Relaxed surfaces of SiHN (R3m)

Miller indices refer to the conventional cell with roughly a = 2.9 Å, c = 12.8 Å. A slab's termination, or an adsorbate's site, needn't be the most stable one. Unless it was free, the lattice is the bulk crystal's, which may come from another functional.

A (0001) slab (3 H, 3 N and 3 Si atoms), relaxed in r2SCAN+rVV10 with the first 3 atoms held:
9
Lattice="2.8843 0 0 -1.4421 2.4979 0 0 0 24.9512" pbc="T T F"
N 0 1.665 11.478
Si 0 0 11.986
H 0 0 13.473
N 0 0 6.857
Si 1.442 0.833 7.364
H 1.442 0.833 8.851
N 1.442 0.833 16.099
Si 0 1.665 16.604
H 0 1.665 18.092

A (01-18) slab (10 H, 10 N and 10 Si atoms), relaxed in r2SCAN+rVV10 with the first 10 atoms held:
30
Lattice="2.8843 0 0 0 8.1052 0 0 0 27.7511" pbc="T T F"
N 0 0.989 11.187
H 1.442 2.81 12.352
N 1.442 7.041 12.61
Si 0 8.015 12.553
H 0 0.757 13.775
N 0 4.988 14.033
Si 1.442 5.962 13.976
H 1.442 6.81 15.198
Si 0 3.909 15.399
N 1.442 2.936 15.456
H 1.442 2.383 5.145
H 0 6.313 6.367
Si 1.442 2.109 6.599
N 1.442 0.385 6.857
Si 0 7.556 7.223
N 0 2.752 7.305
H 0 4.916 8.784
Si 0 3.441 8.895
N 1.442 2.928 9.707
Si 1.442 1.964 11.127
Si 1.442 1.977 16.944
N 0 1.037 17.1
H 1.442 2.954 18.059
H 0 4.478 18.358
Si 0 0.119 18.612
N 1.442 7.292 18.719
N 0 4.942 19.265
Si 1.442 5.78 19.627
H 0 1.14 19.692
H 1.442 6.104 21.07
